Relaxed structures: amorphous Fe50Co40Nb10

A learned potential made each cell by melting and quenching, and DFT then relaxed it at 0 K.

A cell of the glass, with its volume free (40 Co, 50 Fe and 10 Nb atoms), relaxed in r2SCAN:
100
Lattice="10.687 0 0 0 10.687 0 0 0 10.687" pbc="T T T"
Co 1.629 0.012 0.024
Fe 10.45 4.323 0.101
Co 8.276 5.274 0.267
Co 3.864 9.913 0.305
Fe 8.308 7.943 0.574
Fe 5.314 1.442 0.676
Fe 1.339 2.575 0.772
Co 10.522 6.892 0.834
Co 6.427 9.973 0.848
Nb 4.092 3.716 1.029
Fe 2.554 7.891 1.106
Fe 8.871 2.687 1.27
Fe 0.164 9.176 1.303
Co 8.754 10.392 1.506
Nb 1.784 5.326 1.604
Co 3.054 1.158 1.744
Co 4.524 6.186 1.67
Co 6.893 6.763 1.961
Co 0.43 0.885 2.058
Co 4.791 8.375 2.051
Fe 7.024 1.361 2.343
Nb 6.632 4.226 2.302
Co 9.408 5.4 2.335
Co 2.311 9.738 2.508
Fe 4.9 10.631 2.529
Fe 0.026 3.43 2.688
Co 9.206 7.75 2.779
Co 2.314 2.884 3.015
Fe 0.779 7.398 3.202
Nb 7.215 9.112 3.186
Fe 4.908 2.325 3.435
Fe 3.911 4.688 3.467
Fe 3.146 7.11 3.595
Co 10.47 9.718 3.58
Nb 9.213 1.252 3.695
Fe 8.586 3.809 3.956
Fe 5.487 6.7 4.017
Co 1.603 5.107 4.107
Co 3.497 0.625 4.31
Co 1.161 1.167 4.303
Fe 7.84 6.256 4.262
Co 4.565 9.045 4.291
Fe 6.024 0.187 4.701
Fe 5.959 4.315 4.776
Fe 2.18 9.312 4.771
Co 0.108 3.398 5.041
Fe 7.04 2.219 5.123
Fe 10.137 5.777 5.075
Fe 9.403 8.146 5.112
Fe 2.825 3.048 5.21
Fe 8.296 10.441 5.45
Fe 1.732 7.084 5.572
Fe 6.76 8.529 5.667
Fe 3.806 5.328 5.821
Nb 0.028 10.288 6.043
Co 8.068 4.342 6.174
Fe 4.218 7.663 6.21
Fe 9.075 2.079 6.285
Fe 6.35 6.225 6.341
Co 2.437 0.65 6.404
Nb 4.845 1.713 6.374
Fe 1.459 4.853 6.499
Co 4.517 9.939 6.576
Fe 0.697 2.073 6.88
Co 8.561 6.621 6.876
Fe 5.542 4.027 7.097
Fe 2.304 8.989 7.165
Fe 6.859 0.197 7.334
Nb 0.235 7.506 7.497
Fe 8.71 8.933 7.491
Co 7.33 2.535 7.843
Nb 2.865 3.132 7.788
Nb 10.224 4.421 7.816
Fe 2.697 6.414 7.92
Co 6.132 8.548 7.851
Co 9.103 0.578 8.217
Fe 5.111 6.352 8.345
Fe 0.676 10.495 8.436
Fe 7.439 4.902 8.501
Fe 3.132 0.196 8.605
Co 3.974 8.501 8.766
Co 5.32 2.074 8.952
Co 7.374 7.151 9.105
Co 0.791 2.163 9.222
Co 4.577 4.265 9.246
Co 5.418 10.466 9.239
Fe 9.508 6.464 9.343
Fe 9.092 2.857 9.394
Fe 1.815 8.559 9.618
Fe 7.668 9.645 9.574
Co 1.124 6.292 9.73
Co 9.979 9.013 9.747
Fe 2.146 4.267 9.831
Co 3.224 1.915 10.134
Co 7.558 1.191 10.293
Co 3.534 6.266 10.252
Fe 6.751 3.381 10.394
Fe 10.015 0.749 10.543
Fe 5.582 8.007 10.504
Co 5.979 5.623 10.6

A cell of the glass, with its volume free (40 Co, 50 Fe and 10 Nb atoms), relaxed in r2SCAN:
100
Lattice="10.68 0 0 0 10.68 0 0 0 10.68" pbc="T T T"
Fe 7.944 8.878 0.034
Fe 2.032 0.749 0.107
Fe 0.616 6.074 0.293
Fe 4.911 4.341 0.384
Fe 10.514 1.79 0.591
Fe 6.235 2.218 0.605
Nb 3.497 7.121 0.821
Co 1.383 8.624 0.816
Fe 8.065 0.549 0.911
Fe 7.235 4.741 0.916
Fe 10.231 10.042 0.888
Co 3.527 9.788 1.305
Co 2.7 4.839 1.482
Fe 9.72 7.776 1.503
Co 6.069 10.159 1.569
Fe 2.133 2.521 1.79
Co 0.361 4.079 1.774
Fe 7.214 7.167 1.81
Fe 9.301 5.552 1.942
Fe 4.35 1.425 1.978
Nb 8.648 2.983 2.132
Fe 1.504 0.12 2.421
Co 5.319 5.656 2.351
Fe 0.974 6.457 2.594
Fe 5.079 8.228 2.609
Co 9.544 0.681 2.704
Fe 6.133 3.325 2.746
Co 2.495 8.393 2.934
Co 7.031 1.136 3.008
Nb 8.228 9.261 3.072
Co 0.207 8.837 3.223
Co 7.459 5.193 3.383
Fe 0.293 2.481 3.501
Nb 3.817 3.624 3.496
Co 3.884 10.331 3.488
Fe 3.464 6.253 3.618
Co 1.519 4.449 3.847
Co 9.203 6.946 3.957
Co 2.538 1.492 4.084
Co 5.12 1.721 4.4
Fe 9.824 4.63 4.429
Co 6.096 7.074 4.417
Nb 6.126 9.955 4.63
Nb 10.635 0.297 4.721
Fe 3.905 8.393 4.869
Nb 7.643 2.849 5.022
Co 5.486 4.793 5.006
Fe 1.875 9.536 4.965
Nb 1.366 6.933 5.091
Co 8.209 0.452 5.265
Co 9.792 8.737 5.479
Co 2.949 4.662 5.744
Fe 7.743 5.528 5.685
Fe 3.78 0.135 5.901
Fe 10.023 2.335 5.984
Co 1.807 2.357 6.041
Co 7.698 7.926 6.034
Co 4.128 6.542 6.149
Fe 4.254 2.828 6.339
Fe 0.655 4.405 6.371
Fe 9.922 6.427 6.461
Fe 5.871 1.062 6.725
Fe 5.418 8.55 6.674
Co 1.332 0.187 6.845
Co 6.435 3.748 7.021
Fe 9.77 10.616 7.223
Fe 9.015 4.02 7.342
Co 6.063 6.228 7.272
Co 0.571 8.346 7.349
Fe 2.919 8.822 7.286
Fe 7.407 10.069 7.295
Fe 2.203 6.164 7.48
Co 8.027 1.772 7.598
Co 2.359 3.71 8.041
Fe 8.977 8.378 7.99
Co 8.217 6.079 8.11
Nb 3.085 1.193 8.242
Fe 4.549 4.664 8.261
Co 4.95 10.03 8.354
Nb 0.048 2.189 8.489
Fe 0.138 5.552 8.646
Co 4.231 7.351 8.676
Co 6.735 8.182 8.667
Fe 5.632 2.22 8.849
Fe 0.935 10.08 9.085
Fe 7.016 4.304 9.246
Co 1.792 7.553 9.31
Co 9.203 0.01 9.45
Co 6.82 0.171 9.581
Co 3.134 9.357 9.72
Fe 2.821 5.362 9.757
Fe 10.302 8.164 9.839
Fe 8.267 2.282 9.88
Fe 5.96 6.444 10.117
Fe 1.315 3.575 10.28
Fe 9.554 4.227 10.349
Fe 4.589 0.509 10.419
Co 3.528 2.732 10.355
Fe 8.584 6.499 10.351
Co 5.373 8.748 10.559

A cell of the glass, with its volume free (40 Co, 50 Fe and 10 Nb atoms), relaxed in r2SCAN:
100
Lattice="10.6876 0 0 0 10.6876 0 0 0 10.6876" pbc="T T T"
Co 9.353 3.624 0.241
Co 5.91 10.148 0.188
Fe 5.212 4.847 0.305
Co 6.357 7.345 0.279
Nb 4.008 8.326 0.267
Co 10.357 7.826 0.421
Fe 3.72 0.401 0.465
Fe 8.17 9.427 0.547
Fe 3.062 2.941 0.737
Fe 5.374 2.09 0.775
Co 1.338 1 0.851
Co 10.616 5.553 1.006
Fe 2.336 5.082 1.331
Fe 8.427 7.118 1.436
Fe 7.174 3.418 1.458
Fe 9.634 1.055 1.571
Fe 0.554 3.125 1.64
Fe 0.054 9.597 1.828
Fe 4.246 6.473 1.85
Fe 7.233 0.57 1.998
Fe 1.599 7.422 2.052
Co 2.381 9.895 2.055
Fe 6.53 5.743 2.179
Fe 8.843 4.904 2.448
Nb 6.206 8.483 2.495
Co 4.829 10.518 2.536
Fe 4.558 4.124 2.565
Co 3.373 1.602 2.732
Fe 8.646 9.118 2.981
Co 3.567 8.254 3.111
Fe 5.784 2.157 3.234
Fe 10.082 7.127 3.158
Fe 0.987 1.003 3.287
Co 2.253 3.436 3.306
Fe 0.588 5.071 3.253
Nb 8.409 2.578 3.632
Fe 2.904 5.758 3.829
Co 9.477 0.326 3.927
Co 7.863 6.639 3.923
Co 0.752 9.06 4.065
Co 6.613 4.35 4.195
Fe 6.901 0.056 4.268
Fe 5.17 6.496 4.322
Co 2.682 10.282 4.326
Co 0.165 2.833 4.534
Co 4.568 0.93 4.835
Co 9.431 4.983 4.808
Co 4.81 9.265 4.756
Fe 4.214 3.564 5.018
Co 0.713 6.607 5.137
Fe 6.956 8.425 5.054
Co 2.431 1.919 5.219
Fe 2.914 7.782 5.323
Fe 9.408 8.5 5.254
Fe 1.707 4.476 5.542
Fe 6.429 2.165 5.606
Fe 0.275 0.131 5.81
Fe 9.178 2.097 6.059
Co 6.632 6.053 6.127
Co 8.285 10.557 6.209
Co 7.85 3.985 6.288
Fe 3.839 5.782 6.531
Fe 0.974 8.509 6.527
Fe 2.999 10.389 6.63
Fe 5.073 7.896 6.68
Co 10.42 4.534 6.907
Nb 5.862 10.358 6.885
Co 4.325 1.781 7.139
Fe 5.602 3.941 7.15
Co 9.78 6.889 7.081
Nb 0.84 2.273 7.223
Fe 7.536 7.986 7.307
Co 2.94 3.77 7.39
Fe 9.591 9.256 7.636
Co 7.306 1.815 7.715
Co 1.447 6.008 7.682
Co 8.102 5.531 7.989
Fe 9.497 0.867 8.128
Nb 3.005 7.95 8.201
Fe 1.095 10.328 8.221
Fe 9.142 3.379 8.561
Nb 5.695 6.197 8.727
Co 7.634 10.107 8.81
Fe 0.393 7.996 8.912
Co 3.928 10.124 8.874
Co 5.822 8.623 8.957
Nb 2.59 1.473 9.141
Fe 5.554 1.147 9.163
Fe 4.335 3.384 9.292
Fe 10.082 5.786 9.33
Fe 6.753 3.575 9.398
Co 3.365 5.516 9.389
Co 8.481 7.694 9.481
Nb 1.22 4.042 9.586
Co 10.654 1.822 9.905
Co 10.096 10.117 10.048
Nb 7.934 1.385 10.338
Co 1.689 6.726 10.358
Fe 1.751 9.446 10.464
Fe 7.839 5.407 10.566

A cell of the glass, with its volume free (40 Co, 50 Fe and 10 Nb atoms), relaxed in r2SCAN:
100
Lattice="10.6931 0 0 0 10.6931 0 0 0 10.6931" pbc="T T T"
Fe 7.745 0.091 0.102
Co 5.716 3.724 0.06
Fe 4.198 7.959 0.194
Fe 1.639 8.635 0.364
Co 10.03 9.781 0.494
Fe 7.799 2.599 0.685
Co 3.348 10.444 0.679
Fe 0.812 5.298 0.823
Co 4.155 5.7 0.913
Fe 1.763 2.275 0.983
Fe 5.69 1.155 1.065
Fe 9.967 1.412 1.197
Co 4.08 3.343 1.701
Co 9.464 6.273 1.941
Fe 8.479 8.776 1.884
Nb 5.717 9.484 1.928
Co 1.209 10.515 1.877
Co 10.276 3.757 1.995
Fe 2.398 6.762 1.974
Fe 6.996 7.013 2.14
Fe 7.973 4.526 2.161
Fe 7.722 0.494 2.437
Fe 5.699 4.994 2.401
Fe 3.018 9.07 2.509
Fe 6.297 2.707 2.59
Fe 0.487 8.196 2.573
Nb 3.487 1.153 2.768
Fe 2.098 3.892 2.822
Co 0.756 1.699 3.099
Co 4.747 7.417 3.092
Fe 8.979 2.42 3.37
Co 3.726 5.427 3.546
Nb 9.812 10.193 3.63
Fe 0.635 5.901 3.698
Fe 5.783 0.805 3.945
Co 8.919 7.527 3.858
Co 7.081 9.155 4.121
Fe 9.003 5.041 4.261
Fe 2.452 7.587 4.348
Fe 4.509 3.211 4.361
Co 0.271 3.637 4.429
Fe 1.781 10.193 4.417
Co 4.464 9.318 4.535
Fe 7.013 3.485 4.623
Nb 6.47 6.155 4.615
Co 2.201 2.185 4.833
Co 7.958 0.98 4.892
Fe 0.107 7.964 5.169
Fe 0.017 1.257 5.337
Co 2.549 4.729 5.312
Co 3.969 0.708 5.486
Fe 9.183 2.951 5.879
Nb 4.252 6.871 6.102
Co 8.385 6.987 6.065
Fe 8.538 9.444 6.132
Co 6.246 10.622 6.061
Co 10.144 5.384 6.318
Co 5.209 4.517 6.436
Co 6.402 8.273 6.377
Co 2.27 8.91 6.393
Co 6.066 2.245 6.478
Co 7.756 4.631 6.527
Co 1.532 6.482 6.548
Co 3.553 2.81 6.609
Fe 0.133 9.932 6.567
Nb 1.05 3.445 6.896
Fe 2.154 0.624 7.014
Fe 4.459 9.456 7.085
Co 8.154 1.316 7.28
Co 10.15 7.627 7.501
Fe 6.429 6.19 7.595
Fe 10.565 1.38 7.774
Fe 4.585 0.996 7.95
Co 2.908 4.956 7.886
Co 9.502 3.638 8.116
Fe 6.869 10.156 8.231
Fe 3.075 7.526 8.302
Co 7.887 7.912 8.333
Co 8.766 5.791 8.421
Fe 4.727 3.37 8.577
Co 2.396 2.348 8.741
Fe 7.173 3.764 8.677
Fe 0.561 5.587 8.722
Fe 1.052 8.682 8.689
Co 5.431 8.065 8.797
Nb 9.347 9.912 8.774
Co 3.149 9.947 8.968
Fe 4.655 5.743 9.264
Co 6.382 1.638 9.369
Fe 9.014 1.853 9.533
Nb 1.11 0.471 9.946
Fe 0.44 3.213 9.893
Fe 5.266 10.196 10.013
Co 2.227 6.528 10.153
Fe 2.887 4.164 10.3
Fe 3.928 1.801 10.381
Nb 9.885 7.342 10.397
Fe 9.211 4.581 10.479
Nb 6.916 6.047 10.456
Fe 7.165 8.538 10.491
